Relaxed structures: HfSe2 on MoTeSe

In the stack, the two sheets are strained by up to about 3% to share a cell.

The stack (Hf7Mo9Se23Te9), relaxed in r2SCAN+rVV10:
48
Lattice="10.101 0 0 -5.0505 8.7477 0 0 0 24.0646" pbc="T T F"
Te -0.001 1.945 6.977
Te 3.367 1.944 6.978
Te 6.734 1.944 6.978
Te -1.683 4.86 6.978
Te 1.683 4.859 6.978
Te 5.051 4.859 6.978
Te -3.367 7.776 6.977
Te 0 7.776 6.978
Te 3.367 7.775 6.977
Mo 3.369 0.002 8.854
Mo 6.734 0 8.854
Mo 10.1 0 8.851
Mo 1.682 2.916 8.855
Mo 5.051 2.915 8.855
Mo 8.415 2.917 8.855
Mo -3.365 5.832 8.853
Mo 0.001 5.832 8.856
Mo 3.368 5.829 8.853
Se -0.005 1.943 10.478
Se 3.365 1.946 10.483
Se 6.734 1.942 10.484
Se -1.682 4.863 10.484
Se 1.684 4.858 10.485
Se 5.055 4.86 10.478
Se -3.367 7.78 10.471
Se 0.001 7.776 10.484
Se 3.368 7.771 10.473
Se 4.641 1.002 13.972
Se 1.036 2.254 13.976
Se 7.525 3.502 13.973
Se 3.914 4.752 13.977
Se 0.309 6.001 13.971
Se -3.297 7.247 13.983
Se 3.195 8.506 13.981
Hf 0.31 0.17 15.505
Hf 6.803 1.42 15.507
Hf 3.196 2.669 15.507
Hf -0.411 3.919 15.505
Hf 6.082 5.168 15.506
Hf 2.474 6.418 15.505
Hf -1.132 7.668 15.505
Se 2.474 0.587 17.038
Se 8.969 1.837 17.038
Se 5.361 3.086 17.039
Se 1.752 4.337 17.039
Se -1.854 5.585 17.038
Se 4.638 6.835 17.038
Se 1.03 8.084 17.038
